Relaxed point defects in BeMg2AsBr3 (P-3m1)

Each is one defect in a periodic cell, named by the atoms that it adds and removes. Nearby atoms may have rearranged, and its site needn't be the most stable one. Unless it was free, the lattice is the bulk crystal's, which may come from another functional.

One interstitial H atom (As14Be14Br42HMg28, charge +1), relaxed in r2SCAN+rVV10:
99
Lattice="-7.6021 -6.5837 0 -9.5027 3.2918 0 -1.9005 3.2918 -25.238" pbc="T T T"
Be -11.419 -2.193 -24.449
Be -17.065 1.095 -24.434
Be -13.292 1.114 -24.435
Be -9.49 1.144 -24.417
Be -5.686 1.111 -24.434
Be -11.394 4.402 -24.433
Be -7.589 4.405 -24.412
As -9.493 -1.093 -23.877
As -13.288 -1.085 -23.704
As -15.194 2.198 -23.705
As -11.398 2.198 -23.701
As -7.587 2.194 -23.701
As -3.787 2.199 -23.708
As -9.502 5.488 -23.702
H -9.521 -1.13 -22.338
Mg -15.215 -0.004 -22.003
Mg -7.478 0.071 -21.952
Mg -13.298 3.295 -22
Mg -9.481 3.289 -22.001
Mg -5.697 3.313 -22.004
Mg -9.5 -3.432 -21.943
Mg -11.522 0.078 -21.942
Br -11.391 -2.182 -20.537
Br -7.618 -2.185 -20.541
Br -13.366 1.125 -20.474
Br -9.496 1.081 -20.543
Br -5.647 1.14 -20.48
Br -11.389 4.326 -20.473
Br -7.598 4.393 -20.516
Br -17.101 -1.094 -17.267
Br -13.3 -1.096 -17.267
Br -9.501 -1.096 -17.267
Br -5.702 -1.094 -17.265
Br -11.4 2.193 -17.265
Br -7.601 2.196 -17.268
Br -3.796 2.198 -17.265
Mg -9.5 -3.291 -15.741
Mg -15.203 0 -15.742
Mg -11.402 -0.001 -15.741
Mg -7.603 0.001 -15.741
Mg -3.8 0 -15.741
Mg -9.501 3.292 -15.743
Mg -5.7 3.292 -15.743
Br -15.203 -2.195 -14.248
Br -11.402 -2.195 -14.246
Br -7.602 -2.195 -14.246
Br -13.304 1.096 -14.247
Br -9.502 1.097 -14.246
Br -5.701 1.097 -14.247
Br -11.402 4.388 -14.247
Br -7.601 -4.389 -10.977
Br -13.304 -1.098 -10.978
Br -9.502 -1.098 -10.978
Br -5.701 -1.098 -10.977
Br -11.403 2.195 -10.978
Br -7.602 2.195 -10.977
Br -3.8 2.194 -10.977
Mg -13.305 -3.293 -9.482
Mg -9.503 -3.293 -9.481
Mg -15.205 -0.001 -9.481
Mg -11.404 -0.001 -9.483
Mg -7.603 -0.002 -9.482
Mg -3.801 -0.001 -9.482
Mg -9.503 3.291 -9.481
Br -15.206 -2.197 -7.955
Br -11.405 -2.196 -7.958
Br -7.604 -2.198 -7.955
Br -13.305 1.095 -7.958
Br -9.504 1.095 -7.958
Br -5.704 1.095 -7.958
Br -1.902 1.096 -7.955
Br -11.423 -4.394 -4.721
Br -7.602 -4.393 -4.665
Br -13.289 -1.114 -4.718
Br -9.499 -1.082 -4.716
Br -5.698 -1.09 -4.714
Br -11.421 2.18 -4.721
Br -7.592 2.172 -4.718
Mg -9.578 -3.251 -3.268
Mg -5.628 -3.263 -3.263
Mg -9.507 3.198 -3.273
Mg -13.318 -3.306 -3.224
Mg -11.407 -0.005 -3.227
Mg -7.593 -0.013 -3.217
Mg -3.808 0.006 -3.23
As -9.528 -5.496 -1.529
As -15.203 -2.206 -1.516
As -11.428 -2.19 -1.51
As -7.607 -2.19 -1.505
As -3.793 -2.185 -1.509
As -9.502 1.075 -1.508
As -5.705 1.094 -1.49
Be -7.62 -4.409 -1.427
Be -11.423 -4.376 -0.782
Be -13.314 -1.077 -0.784
Be -9.536 -1.128 -0.784
Be -5.685 -1.112 -0.783
Be -1.88 -1.123 -0.789
Be -7.623 2.161 -0.781

One interstitial H atom (As14Be14Br42HMg28, charge -1), relaxed in r2SCAN+rVV10:
99
Lattice="-7.6021 -6.5837 0 -9.5027 3.2918 0 -1.9005 3.2918 -25.238" pbc="T T T"
H -11.378 6.565 -25.202
Be -17.811 0.61 -24.683
Be -11.366 5.231 -24.668
Be -7.553 4.339 -24.466
Be -11.496 -2.089 -24.38
Be -13.277 1.142 -24.366
Be -9.478 1.096 -24.407
Be -5.654 1.084 -24.403
As -13.376 -1.071 -23.708
As -9.536 -1.092 -23.689
As -11.359 2.139 -23.694
As -15.145 2.235 -23.679
As -7.562 2.172 -23.719
As -3.853 2.293 -23.689
As -9.399 5.402 -23.636
Mg -13.262 3.314 -22.159
Mg -11.44 0.028 -22.082
Mg -7.565 -0.038 -22.092
Mg -15.228 0.107 -22.062
Mg -9.565 3.244 -22.063
Mg -9.506 -3.289 -22.008
Mg -5.744 3.329 -22.023
Br -11.429 -2.166 -20.522
Br -7.63 -2.186 -20.493
Br -13.31 1.118 -20.517
Br -9.484 1.08 -20.533
Br -5.701 1.112 -20.543
Br -11.431 4.4 -20.517
Br -7.642 4.411 -20.541
Br -17.104 -1.094 -17.262
Br -13.304 -1.092 -17.264
Br -9.503 -1.093 -17.261
Br -5.701 -1.092 -17.264
Br -11.401 2.199 -17.265
Br -7.6 2.199 -17.265
Br -3.8 2.2 -17.264
Mg -9.503 -3.289 -15.771
Mg -15.204 0.003 -15.773
Mg -11.404 0.003 -15.773
Mg -7.601 0.004 -15.774
Mg -3.8 0.003 -15.775
Mg -9.501 3.294 -15.773
Mg -5.702 3.295 -15.774
Br -15.205 -2.193 -14.249
Br -11.405 -2.192 -14.248
Br -7.603 -2.193 -14.249
Br -13.305 1.1 -14.25
Br -9.503 1.099 -14.249
Br -5.702 1.099 -14.25
Br -11.404 4.39 -14.249
Br -7.601 -4.389 -10.969
Br -13.303 -1.098 -10.969
Br -9.501 -1.098 -10.969
Br -5.7 -1.099 -10.97
Br -11.402 2.194 -10.97
Br -7.602 2.194 -10.97
Br -3.8 2.195 -10.97
Mg -13.304 -3.294 -9.451
Mg -9.503 -3.294 -9.45
Mg -11.403 -0.002 -9.451
Mg -7.602 -0.003 -9.451
Mg -3.801 -0.002 -9.452
Mg -9.503 3.29 -9.451
Mg -15.204 -0.002 -9.45
Br -15.205 -2.198 -7.956
Br -11.404 -2.197 -7.956
Br -7.603 -2.198 -7.955
Br -13.303 1.094 -7.956
Br -9.503 1.094 -7.957
Br -5.701 1.093 -7.958
Br -1.901 1.094 -7.957
Br -11.384 -4.4 -4.701
Br -7.595 -4.405 -4.682
Br -13.297 -1.113 -4.682
Br -9.491 -1.108 -4.679
Br -5.676 -1.123 -4.692
Br -11.374 2.179 -4.693
Br -7.559 2.162 -4.71
Mg -13.27 -3.313 -3.159
Mg -7.579 -0.026 -3.163
Mg -3.758 -0.023 -3.169
Mg -9.501 -3.303 -3.135
Mg -5.699 -3.311 -3.145
Mg -11.403 -0.021 -3.138
Mg -9.45 3.259 -3.148
As -9.516 -5.476 -1.497
As -15.146 -2.216 -1.51
As -11.397 -2.194 -1.487
As -7.581 -2.215 -1.498
As -3.784 -2.214 -1.504
As -9.482 1.053 -1.506
As -5.663 1.054 -1.531
Be -11.413 -4.381 -0.761
Be -7.604 -4.419 -0.777
Be -5.679 -1.144 -0.77
Be -1.925 -1.098 -0.775
Be -7.521 2.115 -0.805
Be -13.293 -1.127 -0.697
Be -9.482 -1.124 -0.715

One interstitial H atom (As14Be14Br42HMg28, atomic moments summing to 0.5 μB), relaxed in r2SCAN+rVV10:
99
Lattice="-7.6021 -6.5837 0 -9.5027 3.2918 0 -1.9005 3.2918 -25.238" pbc="T T T"
Be -11.414 -2.203 -24.473
Be -17.063 1.095 -24.464
Be -9.494 1.134 -24.462
Be -13.295 1.105 -24.428
Be -5.691 1.108 -24.431
Be -11.391 4.397 -24.428
Be -7.59 4.395 -24.424
As -9.491 -1.1 -24.006
As -13.278 -1.1 -23.711
As -15.205 2.198 -23.707
As -11.395 2.183 -23.709
As -7.601 2.179 -23.709
As -3.785 2.2 -23.713
As -9.499 5.496 -23.71
Mg -9.494 -3.204 -21.983
H -9.49 -1.086 -22.041
Mg -15.163 -0.006 -22.033
Mg -11.322 -0.036 -21.978
Mg -7.669 -0.041 -21.972
Mg -13.298 3.293 -22.026
Mg -9.509 3.326 -22.029
Mg -5.715 3.267 -22.034
Br -11.481 -2.241 -20.479
Br -7.509 -2.247 -20.473
Br -13.265 1.094 -20.54
Br -5.718 1.07 -20.539
Br -9.502 1.203 -20.469
Br -11.418 4.425 -20.541
Br -7.594 4.389 -20.537
Br -17.102 -1.099 -17.26
Br -13.303 -1.094 -17.26
Br -9.5 -1.096 -17.266
Br -5.696 -1.096 -17.259
Br -11.402 2.199 -17.258
Br -7.596 2.197 -17.259
Br -3.8 2.193 -17.259
Mg -9.501 -3.293 -15.756
Mg -15.203 0 -15.752
Mg -11.403 0.002 -15.756
Mg -7.6 0.001 -15.756
Mg -9.501 3.292 -15.752
Mg -5.699 3.293 -15.752
Mg -3.8 0 -15.748
Br -15.203 -2.195 -14.244
Br -11.401 -2.194 -14.248
Br -7.603 -2.195 -14.249
Br -13.303 1.096 -14.244
Br -9.502 1.095 -14.248
Br -5.703 1.097 -14.244
Br -11.402 4.389 -14.244
Br -7.602 -4.389 -10.981
Br -13.304 -1.098 -10.982
Br -9.502 -1.099 -10.983
Br -5.701 -1.098 -10.982
Br -11.402 2.195 -10.982
Br -7.602 2.194 -10.982
Br -3.801 2.194 -10.982
Mg -13.305 -3.294 -9.476
Mg -9.504 -3.294 -9.475
Mg -15.205 -0.001 -9.475
Mg -11.404 -0.002 -9.477
Mg -7.603 -0.002 -9.477
Mg -3.802 -0.002 -9.476
Mg -9.503 3.29 -9.475
Br -15.206 -2.197 -7.966
Br -11.406 -2.197 -7.968
Br -7.605 -2.197 -7.966
Br -13.305 1.095 -7.968
Br -9.504 1.094 -7.968
Br -5.704 1.094 -7.968
Br -1.903 1.095 -7.966
Br -11.418 -4.383 -4.722
Br -7.605 -4.391 -4.706
Br -13.295 -1.094 -4.717
Br -9.516 -1.092 -4.716
Br -5.695 -1.094 -4.72
Br -11.406 2.179 -4.719
Br -7.605 2.178 -4.721
Mg -13.31 -3.297 -3.214
Mg -9.533 -3.276 -3.225
Mg -5.68 -3.283 -3.223
Mg -11.409 -0.003 -3.193
Mg -7.606 -0.003 -3.212
Mg -3.809 -0.001 -3.218
Mg -9.51 3.257 -3.227
As -9.545 -5.505 -1.565
As -15.182 -2.216 -1.557
As -7.608 -2.161 -1.554
As -11.414 -2.192 -1.509
As -3.806 -2.195 -1.512
As -9.512 1.093 -1.51
As -5.708 1.095 -1.505
Be -7.617 -4.404 -1.136
Be -11.42 -4.39 -0.785
Be -13.313 -1.099 -0.782
Be -9.521 -1.113 -0.783
Be -5.7 -1.108 -0.784
Be -1.903 -1.114 -0.786
Be -7.616 2.171 -0.785
